Relaxed structures from a DFT study of these cases:
- the reaction Al* + F* + Hhfac(g) → Al(hfac)* + HF(g) at a top Al atom (originally bonded to 3 F and 3 O) on fluorinated α-Al2O3(0001), with 10.2 F per nm²
- the reaction Al(hfac)* + 2 F* → Al vacancy + AlF2(hfac)(g) at a top Al atom (originally bonded to 3 F and 3 O) on fluorinated α-Al2O3(0001), with 10.2 F per nm²
- the reaction Al* + 3 F* → Al vacancy + AlF3(g) at a top Al atom (originally bonded to 3 F and 3 O) on fluorinated α-Al2O3(0001), with 10.2 F per nm²
- the reaction Al* + 3 F* + Hhfac(g) → Al vacancy + AlF2(hfac)(g) + HF(g) at a top Al atom (originally bonded to 3 F and 3 O) on fluorinated α-Al2O3(0001), with 10.2 F per nm²
- a top Al atom (originally bonded to 3 F and 3 O) carrying 1 hfac (the surface has 1 F fewer) on fluorinated α-Al2O3(0001), with 10.2 F per nm²

They can include metastable forms and reference structures, such as a clean host or a free molecule. Learned potentials proposed many of the starting structures, and made any amorphous part.

A slab (Al56C5F33HO72), relaxed in r2SCAN+rVV10 with the first 42 atoms held:
167
Lattice="12.5758 0 0 -6.2879 10.891 0 0 0 30" pbc="T T F"
F 8.126 1.446 6.001
F 3.639 3.002 6.001
F -0.848 4.56 6
F 7.23 6.113 6.001
F 2.74 7.672 6
F -1.755 9.225 6
F 6.331 10.783 6
Al 0.031 0.167 7.603
Al 8.114 1.724 7.604
Al 3.624 3.28 7.603
Al -0.867 4.836 7.604
Al 7.217 6.391 7.604
Al 2.726 7.947 7.604
Al -1.766 9.503 7.603
F 8.436 0.029 8.319
F 3.944 1.584 8.319
F -0.547 3.14 8.318
F 7.538 4.697 8.318
F 3.046 6.253 8.318
F -1.445 7.808 8.318
F 6.639 9.364 8.318
O 11.106 0.622 8.385
O 1.325 1.072 8.357
O 6.614 2.178 8.385
O 9.409 2.628 8.357
O 2.123 3.734 8.385
O 4.918 4.184 8.357
O -2.368 5.29 8.385
O 0.427 5.74 8.357
O 5.716 6.846 8.385
O -4.065 7.295 8.357
O 1.225 8.402 8.385
O 4.02 8.852 8.357
O -3.267 9.957 8.384
O -0.472 10.407 8.357
Al 5.508 1.033 9.221
Al 1.017 2.589 9.221
Al 9.102 4.145 9.221
Al 4.61 5.701 9.221
Al 0.118 7.257 9.221
Al -4.372 8.813 9.221
Al 3.712 10.369 9.221
Al 2.663 0.471 9.542
Al 10.744 2.025 9.545
Al 6.256 3.581 9.544
Al 1.765 5.137 9.54
Al -2.728 6.692 9.543
Al 5.359 8.25 9.541
Al 0.866 9.807 9.542
O 4.29 0.107 10.466
O 6.814 0.523 10.49
O 9.606 0.899 10.473
O -0.204 1.666 10.468
O 2.32 2.084 10.484
O 5.121 2.454 10.464
O 7.882 3.222 10.47
O 10.405 3.637 10.49
O 0.626 4.012 10.467
O 3.389 4.781 10.459
O 5.918 5.197 10.484
O 8.712 5.567 10.472
O -1.101 6.332 10.469
O 1.423 6.749 10.486
O 4.224 7.126 10.464
O 6.986 7.889 10.47
O -3.068 8.304 10.488
O -0.27 8.678 10.467
O 2.493 9.446 10.469
O 5.018 9.862 10.488
O -4.762 10.235 10.467
Al 0.015 0.011 11.293
Al 8.093 1.568 11.308
Al 3.611 3.126 11.293
Al -0.885 4.675 11.295
Al 7.202 6.23 11.3
Al 2.712 7.789 11.288
Al -1.78 9.345 11.29
Al 5.375 1.031 11.827
Al 0.888 2.588 11.819
Al 8.959 4.139 11.83
Al 4.485 5.7 11.812
Al -0.012 7.252 11.818
Al -4.506 8.808 11.819
Al 3.575 10.369 11.822
O 11.151 0.515 12.632
O 1.101 0.931 12.648
O 3.856 1.695 12.625
O 6.67 2.056 12.63
O 2.172 3.625 12.629
O 4.692 4.057 12.624
O -2.322 5.18 12.637
O 0.204 5.594 12.649
O 2.975 6.366 12.637
O 5.768 6.743 12.63
O -1.526 7.916 12.649
O 1.276 8.293 12.623
O 3.801 8.713 12.649
O -3.22 9.85 12.627
O 8.352 0.134 12.67
O 9.185 2.484 12.657
O -0.625 3.251 12.655
O 7.45 4.799 12.665
O 8.291 7.152 12.655
O 6.561 9.475 12.653
O -0.693 10.263 12.657
Al 2.74 0.583 13.57
Al 10.806 2.128 13.578
Al 6.289 3.66 13.617
Al 1.846 5.232 13.56
Al -2.658 6.791 13.581
Al 5.426 8.35 13.58
Al 0.931 9.894 13.586
Al 12.46 0.012 13.885
Al 7.941 1.553 13.912
Al 3.507 3.113 13.891
Al -1.01 4.673 13.892
Al 7.071 6.224 13.89
Al 2.589 7.783 13.874
Al -1.918 9.343 13.878
O 2.377 1.98 14.728
F 5.072 2.625 14.677
O 10.458 3.534 14.743
O 5.966 5.103 14.747
O 1.489 6.634 14.705
O -3.015 8.201 14.739
O 5.067 9.76 14.74
O 6.86 0.395 14.793
F 9.529 1.012 14.81
O -0.424 1.523 14.764
O 7.667 3.073 14.775
F 0.547 4.121 14.824
O 3.172 4.634 14.757
F 8.641 5.681 14.817
O -1.313 6.19 14.773
F 4.153 7.242 14.793
O 6.771 7.748 14.768
F -0.333 8.765 14.775
O 2.276 9.287 14.765
F -4.839 10.356 14.797
O -2.223 10.864 14.755
Al 0.877 2.43 15.501
Al 8.953 3.984 15.514
Al 4.459 5.543 15.508
Al 0.003 7.085 15.495
Al -4.517 8.671 15.5
Al 3.56 10.212 15.504
Al 5.388 0.587 15.737
O 5.288 1.856 17.006
O -1.006 10.116 16.991
F 0.911 2.631 17.122
F 8.926 4.231 17.128
F 4.438 5.853 17.11
F 0.16 7.284 17.105
F -4.511 9.024 17.098
F 3.505 10.5 17.111
F -2.158 7.973 18.127
C 4.992 1.716 18.245
C -1.387 10.216 18.195
F 3.692 3.613 18.611
F 5.851 3.859 18.683
C 4.758 0.523 18.894
C -1.674 8.899 18.942
C 4.844 3.047 18.987
F -0.545 8.459 19.503
H 4.461 0.518 19.93
F -2.566 9.114 19.918
F 4.816 2.869 20.31

A slab (Al56C5F33HO72), relaxed in r2SCAN+rVV10 with the first 42 atoms held:
167
Lattice="12.5758 0 0 -6.2879 10.891 0 0 0 30" pbc="T T F"
F 8.126 1.446 6.001
F 3.639 3.002 6.001
F -0.848 4.56 6
F 7.23 6.113 6.001
F 2.74 7.672 6
F -1.755 9.225 6
F 6.331 10.783 6
Al 0.031 0.167 7.603
Al 8.114 1.724 7.604
Al 3.624 3.28 7.603
Al -0.867 4.836 7.604
Al 7.217 6.391 7.604
Al 2.726 7.947 7.604
Al -1.766 9.503 7.603
F 8.436 0.029 8.319
F 3.944 1.584 8.319
F -0.547 3.14 8.318
F 7.538 4.697 8.318
F 3.046 6.253 8.318
F -1.445 7.808 8.318
F 6.639 9.364 8.318
O 11.106 0.622 8.385
O 1.325 1.072 8.357
O 6.614 2.178 8.385
O 9.409 2.628 8.357
O 2.123 3.734 8.385
O 4.918 4.184 8.357
O -2.368 5.29 8.385
O 0.427 5.74 8.357
O 5.716 6.846 8.385
O -4.065 7.295 8.357
O 1.225 8.402 8.385
O 4.02 8.852 8.357
O -3.267 9.957 8.384
O -0.472 10.407 8.357
Al 5.508 1.033 9.221
Al 1.017 2.589 9.221
Al 9.102 4.145 9.221
Al 4.61 5.701 9.221
Al 0.118 7.257 9.221
Al -4.372 8.813 9.221
Al 3.712 10.369 9.221
Al 2.664 0.471 9.543
Al 10.745 2.025 9.546
Al 6.256 3.581 9.544
Al 1.765 5.137 9.541
Al -2.728 6.692 9.544
Al 5.359 8.25 9.541
Al 0.866 9.807 9.542
O 4.29 0.107 10.466
O 6.814 0.523 10.489
O 9.607 0.899 10.473
O -0.204 1.666 10.469
O 2.32 2.084 10.483
O 5.121 2.454 10.464
O 7.882 3.222 10.471
O 10.405 3.637 10.489
O 0.626 4.012 10.466
O 3.389 4.781 10.458
O 5.918 5.197 10.484
O 8.712 5.567 10.471
O -1.102 6.333 10.468
O 1.423 6.749 10.486
O 4.223 7.126 10.464
O 6.986 7.889 10.469
O -3.067 8.305 10.488
O -0.271 8.679 10.466
O 2.493 9.446 10.468
O 5.018 9.862 10.487
O -4.761 10.235 10.467
Al 0.016 0.011 11.294
Al 8.093 1.567 11.308
Al 3.61 3.125 11.293
Al -0.886 4.675 11.294
Al 7.201 6.23 11.3
Al 2.712 7.789 11.287
Al -1.78 9.345 11.292
Al 5.375 1.032 11.827
Al 0.887 2.587 11.819
Al 8.959 4.138 11.83
Al 4.484 5.699 11.812
Al -0.012 7.253 11.817
Al -4.504 8.809 11.82
Al 3.576 10.368 11.822
O 11.151 0.514 12.632
O 1.102 0.931 12.65
O 3.854 1.696 12.625
O 6.671 2.057 12.63
O 2.171 3.626 12.628
O 4.692 4.057 12.624
O -2.323 5.181 12.634
O 0.203 5.595 12.648
O 2.973 6.365 12.637
O 5.768 6.741 12.628
O -1.526 7.918 12.649
O 1.275 8.294 12.622
O 3.801 8.712 12.648
O -3.219 9.852 12.63
O 8.354 0.134 12.669
O 9.186 2.483 12.657
O -0.626 3.25 12.654
O 7.45 4.799 12.666
O 8.291 7.152 12.654
O 6.562 9.475 12.653
O -0.692 10.264 12.657
Al 2.741 0.584 13.573
Al 10.807 2.126 13.579
Al 6.289 3.659 13.617
Al 1.843 5.232 13.56
Al -2.658 6.794 13.578
Al 5.427 8.349 13.578
Al 0.932 9.896 13.585
Al 12.461 0.01 13.886
Al 7.945 1.553 13.911
Al 3.504 3.114 13.889
Al -1.012 4.673 13.889
Al 7.069 6.223 13.891
Al 2.587 7.782 13.873
Al -1.917 9.347 13.884
O 2.375 1.982 14.73
F 5.068 2.619 14.675
O 10.458 3.534 14.739
O 5.963 5.102 14.749
O 1.485 6.635 14.707
O -3.015 8.202 14.739
O 5.069 9.756 14.739
O 6.864 0.396 14.788
F 9.531 1.006 14.819
O -0.425 1.522 14.765
O 7.668 3.074 14.775
F 0.546 4.123 14.82
O 3.17 4.635 14.755
F 8.639 5.682 14.818
O -1.316 6.189 14.768
F 4.152 7.242 14.788
O 6.77 7.746 14.766
F -0.336 8.77 14.78
O 2.274 9.286 14.764
F -4.838 10.355 14.8
O -2.218 10.871 14.76
Al 0.874 2.432 15.501
Al 8.955 3.987 15.511
Al 4.455 5.547 15.507
Al -0.003 7.087 15.492
Al -4.518 8.667 15.503
Al 3.563 10.2 15.508
Al 5.396 0.612 15.734
O 5.396 1.904 16.988
O -0.997 10.169 17.016
F 0.896 2.643 17.121
F 8.946 4.224 17.127
F 4.412 5.875 17.104
F 0.121 7.294 17.104
F -4.52 8.999 17.104
F 3.516 10.449 17.122
C 5.284 1.792 18.259
F -2.098 8.107 18.31
C -1.198 10.298 18.26
F 6.17 3.959 18.481
F 4.044 3.677 18.836
C 5.119 0.615 18.956
C 5.258 3.137 18.99
C -1.482 9.011 19.055
F -0.332 8.513 19.516
H 4.979 0.632 20.024
F -2.261 9.293 20.11
F 5.492 2.986 20.296

A slab (Al56C5F33HO72), relaxed in r2SCAN+rVV10 with the first 42 atoms held:
167
Lattice="12.5758 0 0 -6.2879 10.891 0 0 0 30" pbc="T T F"
F 8.126 1.446 6.001
F 3.639 3.002 6.001
F -0.848 4.56 6
F 7.23 6.113 6.001
F 2.74 7.672 6
F -1.755 9.225 6
F 6.331 10.783 6
Al 0.031 0.167 7.603
Al 8.114 1.724 7.604
Al 3.624 3.28 7.603
Al -0.867 4.836 7.604
Al 7.217 6.391 7.604
Al 2.726 7.947 7.604
Al -1.766 9.503 7.603
F 8.436 0.029 8.319
F 3.944 1.584 8.319
F -0.547 3.14 8.318
F 7.538 4.697 8.318
F 3.046 6.253 8.318
F -1.445 7.808 8.318
F 6.639 9.364 8.318
O 11.106 0.622 8.385
O 1.325 1.072 8.357
O 6.614 2.178 8.385
O 9.409 2.628 8.357
O 2.123 3.734 8.385
O 4.918 4.184 8.357
O -2.368 5.29 8.385
O 0.427 5.74 8.357
O 5.716 6.846 8.385
O -4.065 7.295 8.357
O 1.225 8.402 8.385
O 4.02 8.852 8.357
O -3.267 9.957 8.384
O -0.472 10.407 8.357
Al 5.508 1.033 9.221
Al 1.017 2.589 9.221
Al 9.102 4.145 9.221
Al 4.61 5.701 9.221
Al 0.118 7.257 9.221
Al -4.372 8.813 9.221
Al 3.712 10.369 9.221
Al 2.661 0.468 9.543
Al 10.749 2.026 9.54
Al 6.257 3.585 9.541
Al 1.765 5.14 9.543
Al -2.73 6.692 9.546
Al 5.357 8.248 9.545
Al 0.867 9.804 9.54
O 4.289 0.107 10.468
O 6.811 0.525 10.488
O 9.612 0.904 10.465
O -0.2 1.667 10.469
O 2.322 2.082 10.487
O 5.121 2.453 10.463
O 7.883 3.221 10.468
O 10.408 3.638 10.489
O 0.628 4.012 10.468
O 3.391 4.776 10.464
O 5.917 5.19 10.489
O 8.709 5.565 10.474
O -1.101 6.333 10.471
O 1.422 6.752 10.486
O 4.222 7.122 10.465
O 6.983 7.889 10.472
O -3.069 8.302 10.488
O -0.272 8.68 10.468
O 2.488 9.451 10.458
O 5.02 9.866 10.481
O -4.762 10.234 10.471
Al 0.014 0.006 11.297
Al 8.1 1.566 11.288
Al 3.613 3.124 11.282
Al -0.882 4.679 11.297
Al 7.195 6.234 11.316
Al 2.713 7.797 11.297
Al -1.785 9.339 11.292
Al 5.379 1.027 11.811
Al 0.885 2.589 11.816
Al 8.968 4.145 11.821
Al 4.477 5.702 11.83
Al -0.008 7.251 11.823
Al -4.521 8.801 11.832
Al 3.585 10.369 11.812
O 8.358 0.142 12.643
O 11.156 0.522 12.628
O 1.104 0.931 12.649
O 3.864 1.689 12.64
O 6.667 2.063 12.626
O 9.191 2.488 12.649
O 2.167 3.631 12.63
O 4.696 4.035 12.643
O -2.321 5.18 12.634
O 2.958 6.365 12.629
O 5.772 6.722 12.635
O 1.272 8.293 12.631
O 3.79 8.733 12.617
O -3.22 9.844 12.631
O -0.622 3.252 12.657
O 7.459 4.8 12.669
O 0.207 5.595 12.658
O 8.287 7.148 12.658
O -1.524 7.915 12.655
O 6.547 9.468 12.666
O -0.694 10.266 12.659
Al 2.726 0.567 13.56
Al 10.818 2.126 13.579
Al 6.325 3.672 13.575
Al 1.855 5.256 13.586
Al -2.673 6.79 13.579
Al 5.383 8.327 13.629
Al 0.946 9.895 13.565
Al 12.457 0 13.887
Al 7.989 1.557 13.875
Al 3.473 3.131 13.863
Al -1.01 4.678 13.89
Al 7.026 6.212 13.93
Al 2.608 7.784 13.899
Al -1.913 9.328 13.886
O 6.882 0.416 14.738
O 2.394 1.973 14.728
F 5.065 2.531 14.743
O 10.458 3.533 14.74
O 1.474 6.649 14.735
F 4.166 7.345 14.668
O -3.017 8.197 14.743
F 9.544 1.013 14.796
O -0.411 1.525 14.765
O 7.667 3.054 14.767
F 0.546 4.119 14.837
O 3.182 4.635 14.766
O 5.957 5.031 14.78
F 8.627 5.671 14.823
O -1.324 6.188 14.768
O 6.773 7.744 14.776
F -0.353 8.794 14.818
O 2.264 9.309 14.757
O 5.068 9.782 14.753
F -4.83 10.355 14.801
O -2.224 10.847 14.768
Al 5.372 0.876 15.43
Al 0.888 2.43 15.487
Al 8.951 3.98 15.506
Al -0.026 7.098 15.508
Al -4.521 8.657 15.512
Al 3.559 10.198 15.52
Al 4.51 5.225 15.799
F 4.612 6.417 16.933
O 4.428 3.762 16.975
O 5.346 1.152 17.128
F 1.007 2.637 17.111
F 8.911 4.206 17.124
F -0.047 7.344 17.122
F -4.5 8.986 17.113
F 3.487 10.519 17.12
F 2.234 5.207 17.66
C 3.771 3.442 17.995
F -1.793 9.691 18.004
C 4.579 1.138 18.159
C 3.83 2.185 18.627
C 2.852 4.516 18.626
C -1.696 10.684 18.896
F 3.602 5.352 19.346
F 1.934 3.982 19.424
H 3.215 2.024 19.498
F -0.534 10.553 19.545
F -2.691 10.578 19.771

A slab (Al56C5F33HO72), relaxed in r2SCAN+rVV10 with the first 42 atoms held:
167
Lattice="12.5758 0 0 -6.2879 10.891 0 0 0 30" pbc="T T F"
F 8.126 1.446 6.001
F 3.639 3.002 6.001
F -0.848 4.56 6
F 7.23 6.113 6.001
F 2.74 7.672 6
F -1.755 9.225 6
F 6.331 10.783 6
Al 0.031 0.167 7.603
Al 8.114 1.724 7.604
Al 3.624 3.28 7.603
Al -0.867 4.836 7.604
Al 7.217 6.391 7.604
Al 2.726 7.947 7.604
Al -1.766 9.503 7.603
F 8.436 0.029 8.319
F 3.944 1.584 8.319
F -0.547 3.14 8.318
F 7.538 4.697 8.318
F 3.046 6.253 8.318
F -1.445 7.808 8.318
F 6.639 9.364 8.318
O 11.106 0.622 8.385
O 1.325 1.072 8.357
O 6.614 2.178 8.385
O 9.409 2.628 8.357
O 2.123 3.734 8.385
O 4.918 4.184 8.357
O -2.368 5.29 8.385
O 0.427 5.74 8.357
O 5.716 6.846 8.385
O -4.065 7.295 8.357
O 1.225 8.402 8.385
O 4.02 8.852 8.357
O -3.267 9.957 8.384
O -0.472 10.407 8.357
Al 5.508 1.033 9.221
Al 1.017 2.589 9.221
Al 9.102 4.145 9.221
Al 4.61 5.701 9.221
Al 0.118 7.257 9.221
Al -4.372 8.813 9.221
Al 3.712 10.369 9.221
Al 2.664 0.473 9.542
Al 10.744 2.024 9.546
Al 6.255 3.58 9.545
Al 1.765 5.136 9.54
Al -2.729 6.691 9.542
Al 5.359 8.25 9.541
Al 0.867 9.808 9.541
O 4.289 0.108 10.464
O 6.815 0.523 10.489
O 9.607 0.898 10.474
O -0.203 1.665 10.471
O 2.32 2.085 10.486
O 5.12 2.454 10.465
O 7.881 3.221 10.472
O 10.405 3.635 10.488
O 0.626 4.013 10.469
O 3.387 4.784 10.458
O 5.918 5.199 10.481
O 8.712 5.567 10.471
O -1.101 6.33 10.469
O 1.422 6.748 10.488
O 4.222 7.127 10.466
O 6.986 7.891 10.468
O -3.067 8.306 10.486
O -0.268 8.677 10.464
O 2.493 9.445 10.469
O 5.018 9.862 10.489
O -4.762 10.236 10.468
Al 0.016 0.012 11.297
Al 8.093 1.566 11.316
Al 3.612 3.129 11.297
Al -0.887 4.672 11.293
Al 7.2 6.229 11.296
Al 2.711 7.789 11.288
Al -1.777 9.347 11.282
Al 5.375 1.034 11.829
Al 0.89 2.584 11.823
Al 8.954 4.134 11.831
Al 4.483 5.702 11.813
Al -0.011 7.25 11.811
Al -4.505 8.813 11.816
Al 3.578 10.369 11.821
O 11.153 0.513 12.635
O 3.857 1.698 12.629
O 6.67 2.054 12.633
O 2.17 3.625 12.632
O 4.688 4.065 12.616
O -2.322 5.177 12.631
O 2.969 6.366 12.645
O 5.767 6.746 12.627
O 8.291 7.156 12.648
O -1.526 7.913 12.64
O 1.277 8.286 12.627
O 3.802 8.711 12.65
O -3.223 9.854 12.631
O -0.694 10.258 12.643
O 8.357 0.132 12.669
O 1.104 0.928 12.658
O 9.186 2.481 12.658
O -0.627 3.248 12.657
O 7.446 4.8 12.663
O 0.205 5.599 12.66
O 6.564 9.476 12.657
Al 2.753 0.589 13.586
Al 10.8 2.123 13.581
Al 6.282 3.659 13.626
Al 1.845 5.227 13.566
Al -2.664 6.79 13.56
Al 5.428 8.35 13.579
Al 0.936 9.895 13.576
Al 12.464 0.011 13.89
Al 7.924 1.544 13.929
Al 3.507 3.117 13.899
Al -1.015 4.661 13.888
Al 7.068 6.224 13.885
Al 2.6 7.78 13.876
Al -1.916 9.355 13.863
O 2.372 1.982 14.734
F 5.065 2.677 14.667
O 10.454 3.531 14.746
O 5.969 5.113 14.749
O 1.493 6.639 14.74
O -2.996 8.197 14.729
F -0.324 8.754 14.743
O 5.069 9.756 14.74
O 6.855 0.363 14.78
F 9.525 1.003 14.823
O -0.427 1.521 14.768
O 7.67 3.076 14.773
F 0.545 4.127 14.82
O 3.165 4.642 14.758
F 8.645 5.689 14.796
O -1.326 6.18 14.768
F 4.155 7.235 14.8
O 6.775 7.748 14.765
O 2.278 9.277 14.768
F -4.844 10.344 14.835
O -2.207 10.859 14.766
Al -0.018 7.098 15.43
Al 0.873 2.43 15.508
Al 8.948 3.991 15.513
Al 4.463 5.527 15.521
Al -4.502 8.655 15.486
Al 3.561 10.203 15.507
Al 5.408 0.559 15.799
F 5.514 1.753 16.932
O -0.968 9.988 16.977
F 0.853 2.67 17.123
F 8.94 4.329 17.112
F 4.418 5.837 17.123
O -0.059 7.382 17.127
F -4.384 8.868 17.109
F 3.524 10.43 17.124
F 3.126 0.552 17.651
F -0.901 5.013 17.901
C -1.642 9.664 17.985
C -0.868 7.348 18.126
C -1.615 8.395 18.596
C -2.551 10.744 18.617
C -0.912 5.982 18.824
F 4.494 0.681 19.338
H -2.261 8.225 19.443
F -3.476 10.22 19.415
F -1.99 5.841 19.587
F 0.179 5.845 19.587

A slab (Al56C5F33HO72), relaxed in r2SCAN+rVV10 with the first 42 atoms held:
167
Lattice="12.5758 0 0 -6.2879 10.891 0 0 0 30" pbc="T T F"
F 8.126 1.446 6.001
F 3.639 3.002 6.001
F -0.848 4.56 6
F 7.23 6.113 6.001
F 2.74 7.672 6
F -1.755 9.225 6
F 6.331 10.783 6
Al 0.031 0.167 7.603
Al 8.114 1.724 7.604
Al 3.624 3.28 7.603
Al -0.867 4.836 7.604
Al 7.217 6.391 7.604
Al 2.726 7.947 7.604
Al -1.766 9.503 7.603
F 8.436 0.029 8.319
F 3.944 1.584 8.319
F -0.547 3.14 8.318
F 7.538 4.697 8.318
F 3.046 6.253 8.318
F -1.445 7.808 8.318
F 6.639 9.364 8.318
O 11.106 0.622 8.385
O 1.325 1.072 8.357
O 6.614 2.178 8.385
O 9.409 2.628 8.357
O 2.123 3.734 8.385
O 4.918 4.184 8.357
O -2.368 5.29 8.385
O 0.427 5.74 8.357
O 5.716 6.846 8.385
O -4.065 7.295 8.357
O 1.225 8.402 8.385
O 4.02 8.852 8.357
O -3.267 9.957 8.384
O -0.472 10.407 8.357
Al 5.508 1.033 9.221
Al 1.017 2.589 9.221
Al 9.102 4.145 9.221
Al 4.61 5.701 9.221
Al 0.118 7.257 9.221
Al -4.372 8.813 9.221
Al 3.712 10.369 9.221
Al 2.673 0.477 9.54
Al 10.749 2.034 9.533
Al 6.25 3.583 9.549
Al -2.727 6.693 9.541
Al 5.359 8.243 9.536
Al 0.867 9.806 9.541
Al 1.765 5.134 9.552
O 4.299 0.107 10.475
O 6.815 0.521 10.493
O 9.612 0.902 10.464
O -0.204 1.673 10.455
O 2.326 2.085 10.49
O 5.124 2.452 10.482
O 7.877 3.228 10.458
O 10.413 3.645 10.484
O 0.624 4.013 10.481
O 3.385 4.78 10.467
O 5.914 5.196 10.475
O 8.714 5.571 10.474
O -1.107 6.34 10.471
O 1.419 6.753 10.49
O 4.221 7.123 10.468
O 6.989 7.887 10.458
O -3.061 8.308 10.485
O -0.266 8.687 10.48
O 2.495 9.437 10.467
O 5.019 9.856 10.475
O -4.749 10.238 10.458
Al 0.027 0.015 11.251
Al 8.087 1.577 11.287
Al 3.608 3.127 11.332
Al -0.891 4.688 11.315
Al 7.185 6.228 11.302
Al 2.713 7.77 11.3
Al -1.78 9.349 11.291
Al 0.903 2.607 11.831
Al 8.946 4.184 11.819
Al 4.467 5.686 11.829
Al -0.01 7.247 11.827
Al -4.481 8.793 11.806
Al 3.584 10.345 11.785
Al 5.383 1.052 11.856
O 8.387 0.141 12.64
O 11.187 0.486 12.577
O 1.081 0.947 12.63
O 9.187 2.531 12.597
O 4.697 4.055 12.632
O 0.201 5.604 12.64
O 5.771 6.731 12.616
O 8.308 7.153 12.632
O 1.281 8.303 12.641
O 3.8 8.704 12.645
O 6.579 9.456 12.607
O -3.198 9.852 12.619
O 3.863 1.673 12.666
O 6.7 2.049 12.667
O -0.629 3.222 12.68
O 2.188 3.611 12.653
O 7.436 4.801 12.653
O -2.303 5.142 12.673
O 2.957 6.36 12.669
O -1.514 7.919 12.667
O -0.676 10.288 12.713
Al 10.751 2.07 13.387
Al 2.683 0.558 13.548
Al 5.452 8.311 13.54
Al 0.967 9.903 13.531
Al -2.669 6.781 13.623
Al 6.284 3.665 13.668
Al 1.806 5.201 13.656
Al 6.221 10.821 13.826
Al 8.059 1.627 13.903
Al -0.955 4.663 13.94
Al 7.113 6.231 13.894
Al 2.603 7.779 13.898
Al -1.885 9.328 13.882
Al 3.523 3.109 13.951
F 7.02 0.402 14.712
O 9.661 1.137 14.713
F 5.085 2.736 14.736
F 8.707 5.69 14.697
O 6.798 7.775 14.722
O -3.015 8.249 14.748
O 5.084 9.707 14.672
F -2.263 10.816 14.726
O 2.429 1.958 14.764
O 7.709 3.114 14.795
F 0.579 4.274 14.765
O 3.187 4.654 14.784
O 5.999 5.145 14.765
O -1.315 6.204 14.784
O 1.485 6.694 14.758
F 4.159 7.242 14.822
F -0.332 8.845 14.836
O 2.296 9.326 14.793
O -0.424 1.411 14.867
O 10.54 3.488 14.908
O -4.862 10.537 14.886
Al 3.612 10.341 15.287
Al 4.485 5.545 15.517
Al -0.024 7.125 15.51
Al -4.546 8.796 15.461
Al 8.899 3.986 15.737
Al 1.185 1.303 15.753
Al 10.822 1.961 16.014
F 10.508 0.242 16.777
F 9.513 2.639 16.939
O -0.127 2.303 17.041
F 8.555 4.956 17.03
F 4.399 5.767 17.142
F -0.006 7.355 17.134
F -4.61 8.937 17.105
O 2.103 0.948 17.29
F -1.178 4.714 17.598
C 0.264 2.945 18.106
C 2.263 1.626 18.333
F 4.565 1.188 18.435
C -0.696 4.016 18.629
C 1.441 2.686 18.756
C 3.466 1.187 19.184
F -1.712 3.427 19.266
F -0.084 4.843 19.467
H 1.708 3.261 19.627
F -3.038 10.847 19.642
F 3.651 2.007 20.223
